Relaxed crystal structures

KHoW2O8 (C2/c), relaxed in HSE06:
{"group": "C2/c", "cell": {"a": 10.702, "b": 10.345, "c": 7.537, "beta": 131.04}, "sites": [["K", "4e", 0, 0.2021, 0.25], ["Ho", "4e", 0, 0.7731, 0.25], ["W", "8f", 0.1963, 0.5011, 0.7353], ["O", "8f", 0.0215, 0.3919, 0.9674], ["O", "8f", 0.13, 0.0848, 0.6913], ["O", "8f", 0.1909, 0.4254, 0.4427], ["O", "8f", 0.2209, 0.1549, 0.1231]]}

KLaW2O8 (I-4), relaxed in HSE06:
{"group": "I-4", "cell": {"a": 5.478, "c": 11.976}, "sites": [["K", "2b", 0, 0, 0.5], ["La", "2d", 0, 0.5, 0.75], ["W", "2a", 0, 0, 0], ["W", "2c", 0, 0.5, 0.25], ["O", "8g", 0.2352, 0.1222, 0.0859], ["O", "8g", 0.8464, 0.7302, 0.3273]]}

KScW2O8 (P-3m1), relaxed in HSE06:
{"group": "P-3m1", "cell": {"a": 5.824, "c": 7.338}, "sites": [["K", "1b", 0, 0, 0.5], ["Sc", "1a", 0, 0, 0], ["W", "2d", "1/3", "2/3", 0.2477], ["O", "2d", "1/3", "2/3", 0.4831], ["O", "6i", 0.1655, 0.8345, 0.1712]]}

CsLaW2O8 (P4/nnc), relaxed in HSE06:
{"group": "P4/nnc", "origin": 1, "cell": {"a": 6.601, "c": 9.717}, "sites": [["La", "2a", 0, 0, 0], ["Cs", "2b", 0, 0, 0.5], ["W", "4d", 0.5, 0, 0.25], ["O", "16k", 0.3041, 0.0947, 0.1432]]}

CsYW2O8 (P4/nnc), relaxed in HSE06:
{"group": "P4/nnc", "origin": 1, "cell": {"a": 6.445, "c": 9.387}, "sites": [["Y", "2a", 0, 0, 0], ["Cs", "2b", 0, 0, 0.5], ["W", "4d", 0.5, 0, 0.25], ["O", "16k", 0.2956, 0.0893, 0.1398]]}

RbLaW2O8 (P4/nnc), relaxed in HSE06:
{"group": "P4/nnc", "origin": 2, "cell": {"a": 6.433, "c": 9.754}, "sites": [["Rb", "2a", 0.25, 0.25, 0.25], ["La", "2b", 0.25, 0.25, 0.75], ["W", "4d", 0.25, 0.75, 0], ["O", "16k", 0.058, 0.6399, 0.1083]]}

KLaW2O8 (P4/nnc), relaxed in HSE06:
{"group": "P4/nnc", "origin": 1, "cell": {"a": 6.261, "c": 9.828}, "sites": [["La", "2a", 0, 0, 0], ["K", "2b", 0, 0, 0.5], ["W", "4d", 0.5, 0, 0.25], ["O", "16k", 0.312, 0.124, 0.1404]]}

RbAcW2O8 (I-4), relaxed in HSE06:
{"group": "I-4", "cell": {"a": 5.617, "c": 12.403}, "sites": [["Rb", "2b", 0, 0, 0.5], ["Ac", "2d", 0, 0.5, 0.75], ["W", "2a", 0, 0, 0], ["W", "2c", 0, 0.5, 0.25], ["O", "8g", 0.2328, 0.1095, 0.0836], ["O", "8g", 0.851, 0.7249, 0.3245]]}

RbYW2O8 (P4/nnc), relaxed in HSE06:
{"group": "P4/nnc", "origin": 1, "cell": {"a": 6.288, "c": 9.417}, "sites": [["Y", "2a", 0, 0, 0], ["Rb", "2b", 0, 0, 0.5], ["W", "4d", 0.5, 0, 0.25], ["O", "16k", 0.2988, 0.1045, 0.1382]]}

RbLuW2O8 (P4/nnc), relaxed in HSE06:
{"group": "P4/nnc", "origin": 1, "cell": {"a": 6.251, "c": 9.338}, "sites": [["Lu", "2a", 0, 0, 0], ["Rb", "2b", 0, 0, 0.5], ["W", "4d", 0.5, 0, 0.25], ["O", "16k", 0.2965, 0.1032, 0.1373]]}

LiYW2O8 (C2/c), relaxed in HSE06:
{"group": "C2/c", "cell": {"a": 10.036, "b": 6.099, "c": 12.485, "beta": 87.7}, "sites": [["Li", "4e", 0, 0.13, 0.25], ["Y", "4a", 0, 0, 0], ["W", "8f", 0.3211, -0.003, 0.1523], ["O", "8f", 0.1433, 1.0032, 0.1357], ["O", "8f", 0.8972, 0.2406, 0.1125], ["O", "8f", 0.8948, 0.7208, 0.0816], ["O", "8f", 0.3484, 0.0222, 0.2865]]}

NaLuW2O8 (C2/c), relaxed in HSE06:
{"group": "C2/c", "cell": {"a": 10.206, "b": 5.932, "c": 14.582, "beta": 84.41}, "sites": [["Na", "4e", 0, 0.1899, 0.25], ["Lu", "4a", 0, 0, 0], ["W", "8f", 0.301, 0.0014, 0.1249], ["O", "8f", 0.1262, 1.0241, 0.117], ["O", "8f", 0.8707, 0.2647, 0.0639], ["O", "8f", 0.8803, 0.7481, 0.0791], ["O", "8f", 0.3329, -0.035, 0.2386]]}

KYW2O8 (P4/nnc), relaxed in HSE06:
{"group": "P4/nnc", "origin": 1, "cell": {"a": 6.124, "c": 9.486}, "sites": [["Y", "2a", 0, 0, 0], ["K", "2b", 0, 0, 0.5], ["W", "4d", 0.5, 0, 0.25], ["O", "16k", 0.3024, 0.1186, 0.1367]]}

RbYW2O8 (C2/c), relaxed in HSE06:
{"group": "C2/c", "cell": {"a": 10.75, "b": 10.455, "c": 7.568, "beta": 130.78}, "sites": [["Rb", "4e", 0, 0.1986, 0.25], ["Y", "4e", 0, 0.7735, 0.25], ["W", "8f", 0.1946, 0.4996, 0.731], ["O", "8f", 0.0207, 0.3924, 0.9665], ["O", "8f", 0.1339, 0.0839, 0.6982], ["O", "8f", 0.1883, 0.4294, 0.4374], ["O", "8f", 0.2201, 0.154, 0.1264]]}

RbYW2O8 (P-3m1), relaxed in HSE06:
{"group": "P-3m1", "cell": {"a": 6.008, "c": 7.901}, "sites": [["Rb", "1b", 0, 0, 0.5], ["Y", "1a", 0, 0, 0], ["W", "2d", "1/3", "2/3", 0.2453], ["O", "2d", "1/3", "2/3", 0.464], ["O", "6i", 0.1708, 0.8292, 0.1732]]}

CsYW2O8 (P-3m1), relaxed in HSE06:
{"group": "P-3m1", "cell": {"a": 6.035, "c": 8.433}, "sites": [["Cs", "1b", 0, 0, 0.5], ["Y", "1a", 0, 0, 0], ["W", "2d", "1/3", "2/3", 0.2271], ["O", "2d", "1/3", "2/3", 0.4322], ["O", "6i", 0.1716, 0.8284, 0.16]]}

CsYW2O8 (Pccm), relaxed in HSE06:
{"group": "Pccm", "cell": {"a": 9.719, "b": 5.063, "c": 8.106}, "sites": [["Y", "2e", 0, 0, 0.25], ["Cs", "2f", 0.5, 0, 0.25], ["W", "4q", 0.1897, 0.5248, 0], ["O", "4q", 0.0646, 0.2531, 0], ["O", "4q", 0.3532, 0.3909, 0], ["O", "8r", 0.1801, 0.7386, 0.1743]]}

CsYW2O8 (P2/c), relaxed in HSE06:
{"group": "P2/c", "cell": {"a": 5.092, "b": 10.019, "c": 7.825, "beta": 85.18}, "sites": [["Y", "2e", 0, 0.9886, 0.25], ["Cs", "2e", 0, 0.5414, 0.25], ["W", "4g", 0.4963, 0.1907, 0.0388], ["O", "4g", 0.2435, 0.0702, 0.9883], ["O", "4g", 0.3822, 0.3527, 0.0291], ["O", "4g", 0.7323, 0.1685, 0.2061], ["O", "4g", 0.7309, 0.1817, 0.8581]]}
